Relaxed structures from a DFT study of AlHCl adsorbed on Al-terminated Al3Ta(110)

They can include metastable forms and reference structures, such as a clean host or a free molecule. Learned potentials proposed many of the starting structures, and made any amorphous part.

A slab (Al67ClHTa18), relaxed in rev-vdW-DF2 with the first 48 atoms held:
87
Lattice="10.8783 0 0 -2.7196 12.8247 0 0 0 25" pbc="T T F"
Al 1.36 2.138 6
Al 4.079 2.138 6
Al 6.799 2.138 6
Al 9.518 2.138 6
Al -1.36 6.412 6
Al 1.36 6.412 6
Al 4.079 6.412 6
Al 6.799 6.412 6
Al -1.36 10.687 6
Al 1.36 10.687 6
Al 4.079 10.687 6
Al 6.799 10.687 6
Al 0 0 7.36
Ta 2.72 0 7.36
Al 5.439 0 7.36
Ta 8.159 0 7.36
Ta 0 4.275 7.36
Al 2.72 4.275 7.36
Ta 5.439 4.275 7.36
Al 8.159 4.275 7.36
Al 0 8.55 7.36
Ta 2.72 8.55 7.36
Al 5.439 8.55 7.36
Ta 8.159 8.55 7.36
Al 1.36 2.138 8.72
Al 4.079 2.138 8.72
Al 6.799 2.138 8.72
Al 9.518 2.138 8.72
Al -1.36 6.412 8.72
Al 1.36 6.412 8.72
Al 4.079 6.412 8.72
Al 6.799 6.412 8.72
Al -1.36 10.687 8.72
Al 1.36 10.687 8.72
Al 4.079 10.687 8.72
Al 6.799 10.687 8.72
Ta 0 0 10.079
Al 2.72 0 10.079
Ta 5.439 0 10.079
Al 8.159 0 10.079
Al 0 4.275 10.079
Ta 2.72 4.275 10.079
Al 5.439 4.275 10.079
Ta 8.159 4.275 10.079
Ta 0 8.55 10.079
Al 2.72 8.55 10.079
Ta 5.439 8.55 10.079
Al 8.159 8.55 10.079
Al 1.359 2.138 11.416
Al 4.076 2.14 11.413
Al 6.8 2.142 11.397
Al 9.516 2.135 11.421
Al -1.357 6.413 11.414
Al 1.359 6.408 11.411
Al 4.078 6.41 11.413
Al 6.797 6.416 11.415
Al -1.364 10.684 11.4
Al 1.356 10.687 11.409
Al 4.082 10.692 11.397
Al 6.798 10.684 11.423
Ta 2.715 -0.001 12.782
Ta -0.001 4.278 12.788
Ta 5.433 4.281 12.783
Ta 2.718 8.54 12.783
Ta 8.168 8.561 12.787
Ta 5.428 12.812 12.807
Al 5.416 0.011 12.972
Al 2.715 4.275 13.011
Al 8.159 4.292 13.017
Al 0.006 8.539 12.998
Al 5.449 8.558 13.028
Al 8.159 12.803 12.983
Al 6.767 2.192 14.021
Al 4.028 10.639 14.006
Al -1.328 10.671 14.022
Al 1.355 2.131 14.061
Al 4.061 2.141 14.055
Al 9.532 2.166 14.062
Al 1.356 6.409 14.051
Al 4.081 6.414 14.053
Al 6.8 6.422 14.058
Al 9.513 6.421 14.054
Al 1.351 10.686 14.054
Al 6.849 10.655 14.142
Al 5.257 12.759 15.474
Cl 6.763 11.3 16.487
H 7.116 0.467 16.712

A slab (Al67ClHTa18), relaxed in rev-vdW-DF2 with the first 48 atoms held:
87
Lattice="10.8783 0 0 -2.7196 12.8247 0 0 0 25" pbc="T T F"
Al 1.36 2.138 6
Al 4.079 2.138 6
Al 6.799 2.138 6
Al 9.518 2.138 6
Al -1.36 6.412 6
Al 1.36 6.412 6
Al 4.079 6.412 6
Al 6.799 6.412 6
Al -1.36 10.687 6
Al 1.36 10.687 6
Al 4.079 10.687 6
Al 6.799 10.687 6
Al 0 0 7.36
Ta 2.72 0 7.36
Al 5.439 0 7.36
Ta 8.159 0 7.36
Ta 0 4.275 7.36
Al 2.72 4.275 7.36
Ta 5.439 4.275 7.36
Al 8.159 4.275 7.36
Al 0 8.55 7.36
Ta 2.72 8.55 7.36
Al 5.439 8.55 7.36
Ta 8.159 8.55 7.36
Al 1.36 2.138 8.72
Al 4.079 2.138 8.72
Al 6.799 2.138 8.72
Al 9.518 2.138 8.72
Al -1.36 6.412 8.72
Al 1.36 6.412 8.72
Al 4.079 6.412 8.72
Al 6.799 6.412 8.72
Al -1.36 10.687 8.72
Al 1.36 10.687 8.72
Al 4.079 10.687 8.72
Al 6.799 10.687 8.72
Ta 0 0 10.079
Al 2.72 0 10.079
Ta 5.439 0 10.079
Al 8.159 0 10.079
Al 0 4.275 10.079
Ta 2.72 4.275 10.079
Al 5.439 4.275 10.079
Ta 8.159 4.275 10.079
Ta 0 8.55 10.079
Al 2.72 8.55 10.079
Ta 5.439 8.55 10.079
Al 8.159 8.55 10.079
Al 1.362 2.136 11.412
Al 4.082 2.14 11.412
Al 6.8 2.137 11.412
Al 9.52 2.139 11.416
Al -1.359 6.415 11.41
Al 1.358 6.413 11.417
Al 4.077 6.411 11.414
Al 6.798 6.407 11.396
Al -1.363 10.691 11.432
Al 1.357 10.693 11.403
Al 4.077 10.69 11.411
Al 6.801 10.679 11.411
Ta 2.736 0.004 12.786
Ta 8.163 0.001 12.78
Ta 0.004 4.271 12.789
Ta 5.436 4.269 12.788
Ta 8.149 8.537 12.796
Ta 2.714 8.551 12.783
Al 0.006 0.005 13.023
Al 5.454 0.01 12.999
Al 2.719 4.276 13.011
Al 8.158 4.263 13.018
Al 5.422 8.548 12.977
Al 0 8.584 12.986
Al 4.081 2.132 14.049
Al -1.332 6.374 14.04
Al 6.769 6.383 14.02
Al 1.407 10.707 14.029
Al 6.775 10.72 14.034
Al 1.364 2.135 14.056
Al 6.803 2.137 14.056
Al 9.52 2.137 14.057
Al 1.363 6.42 14.06
Al 4.069 6.412 14.055
Al 4.086 10.687 14.055
Al -1.285 10.785 14.174
Al 8.418 8.801 15.405
H -1.363 10.122 15.823
Cl 7.721 8.122 17.302

A slab (Al67ClHTa18), relaxed in rev-vdW-DF2 with the first 48 atoms held:
87
Lattice="10.8783 0 0 -2.7196 12.8247 0 0 0 25" pbc="T T F"
Al 1.36 2.138 6
Al 4.079 2.138 6
Al 6.799 2.138 6
Al 9.518 2.138 6
Al -1.36 6.412 6
Al 1.36 6.412 6
Al 4.079 6.412 6
Al 6.799 6.412 6
Al -1.36 10.687 6
Al 1.36 10.687 6
Al 4.079 10.687 6
Al 6.799 10.687 6
Al 0 0 7.36
Ta 2.72 0 7.36
Al 5.439 0 7.36
Ta 8.159 0 7.36
Ta 0 4.275 7.36
Al 2.72 4.275 7.36
Ta 5.439 4.275 7.36
Al 8.159 4.275 7.36
Al 0 8.55 7.36
Ta 2.72 8.55 7.36
Al 5.439 8.55 7.36
Ta 8.159 8.55 7.36
Al 1.36 2.138 8.72
Al 4.079 2.138 8.72
Al 6.799 2.138 8.72
Al 9.518 2.138 8.72
Al -1.36 6.412 8.72
Al 1.36 6.412 8.72
Al 4.079 6.412 8.72
Al 6.799 6.412 8.72
Al -1.36 10.687 8.72
Al 1.36 10.687 8.72
Al 4.079 10.687 8.72
Al 6.799 10.687 8.72
Ta 0 0 10.079
Al 2.72 0 10.079
Ta 5.439 0 10.079
Al 8.159 0 10.079
Al 0 4.275 10.079
Ta 2.72 4.275 10.079
Al 5.439 4.275 10.079
Ta 8.159 4.275 10.079
Ta 0 8.55 10.079
Al 2.72 8.55 10.079
Ta 5.439 8.55 10.079
Al 8.159 8.55 10.079
Al 1.358 2.135 11.413
Al 4.077 2.141 11.415
Al 6.801 2.138 11.414
Al 9.518 2.133 11.411
Al 1.363 6.417 11.397
Al 4.078 6.408 11.422
Al 6.795 6.41 11.401
Al 9.514 6.412 11.41
Al -1.363 10.69 11.413
Al 1.36 10.691 11.396
Al 4.077 10.684 11.42
Al 6.798 10.688 11.416
Ta 2.713 0.006 12.783
Ta 8.157 0.003 12.788
Ta -0.003 4.265 12.783
Ta 5.447 4.285 12.786
Ta 2.708 8.537 12.809
Ta 8.153 8.549 12.782
Al 5.439 0.017 13.016
Al 10.873 0 13.011
Al 2.729 4.282 13.027
Al 8.164 4.264 12.999
Al 5.439 8.528 12.985
Al -0.023 8.561 12.973
Al 1.306 6.364 14.005
Al 6.83 6.395 14.022
Al 1.327 10.74 14.021
Al 1.361 2.139 14.053
Al 4.08 2.147 14.058
Al 6.793 2.146 14.053
Al 9.514 2.134 14.051
Al 4.129 6.376 14.14
Al 9.509 6.412 14.054
Al -1.379 10.691 14.055
Al 4.093 10.716 14.061
Al 6.794 10.68 14.06
Al 2.542 8.479 15.476
Cl 4.027 6.996 16.489
H 1.684 9.026 16.71

A slab (Al67ClHTa18), relaxed in rev-vdW-DF2 with the first 48 atoms held:
87
Lattice="10.8783 0 0 -2.7196 12.8247 0 0 0 25" pbc="T T F"
Al 1.36 2.138 6
Al 4.079 2.138 6
Al 6.799 2.138 6
Al 9.518 2.138 6
Al -1.36 6.412 6
Al 1.36 6.412 6
Al 4.079 6.412 6
Al 6.799 6.412 6
Al -1.36 10.687 6
Al 1.36 10.687 6
Al 4.079 10.687 6
Al 6.799 10.687 6
Al 0 0 7.36
Ta 2.72 0 7.36
Al 5.439 0 7.36
Ta 8.159 0 7.36
Ta 0 4.275 7.36
Al 2.72 4.275 7.36
Ta 5.439 4.275 7.36
Al 8.159 4.275 7.36
Al 0 8.55 7.36
Ta 2.72 8.55 7.36
Al 5.439 8.55 7.36
Ta 8.159 8.55 7.36
Al 1.36 2.138 8.72
Al 4.079 2.138 8.72
Al 6.799 2.138 8.72
Al 9.518 2.138 8.72
Al -1.36 6.412 8.72
Al 1.36 6.412 8.72
Al 4.079 6.412 8.72
Al 6.799 6.412 8.72
Al -1.36 10.687 8.72
Al 1.36 10.687 8.72
Al 4.079 10.687 8.72
Al 6.799 10.687 8.72
Ta 0 0 10.079
Al 2.72 0 10.079
Ta 5.439 0 10.079
Al 8.159 0 10.079
Al 0 4.275 10.079
Ta 2.72 4.275 10.079
Al 5.439 4.275 10.079
Ta 8.159 4.275 10.079
Ta 0 8.55 10.079
Al 2.72 8.55 10.079
Ta 5.439 8.55 10.079
Al 8.159 8.55 10.079
Al 1.357 2.139 11.412
Al 4.078 2.136 11.416
Al 6.798 2.138 11.412
Al 9.516 2.135 11.412
Al -1.357 6.407 11.403
Al 1.363 6.409 11.432
Al 4.077 6.421 11.412
Al 6.801 6.41 11.411
Al -1.358 10.687 11.417
Al 1.358 10.684 11.41
Al 4.08 10.693 11.396
Al 6.801 10.689 11.414
Ta 2.716 0.004 12.789
Ta 8.162 0.006 12.788
Ta -0.016 4.271 12.786
Ta 5.435 4.274 12.78
Ta 8.164 8.549 12.783
Ta 2.729 8.563 12.796
Al 5.44 0.012 13.018
Al 2.714 4.27 13.022
Al 8.144 4.265 12.999
Al 0 8.516 12.987
Al 5.457 8.551 12.976
Al -2.719 12.823 13.011
Al 9.517 2.143 14.049
Al 4.104 6.378 14.035
Al 9.471 6.392 14.03
Al 1.332 10.725 14.039
Al 4.109 10.717 14.02
Al 1.356 2.14 14.055
Al 4.078 2.139 14.056
Al 6.795 2.137 14.056
Al 6.793 6.413 14.056
Al -1.363 10.679 14.06
Al 6.809 10.687 14.055
Al 1.286 6.315 14.175
Al 2.465 8.298 15.406
H 1.366 6.977 15.825
Cl 3.165 8.973 17.303
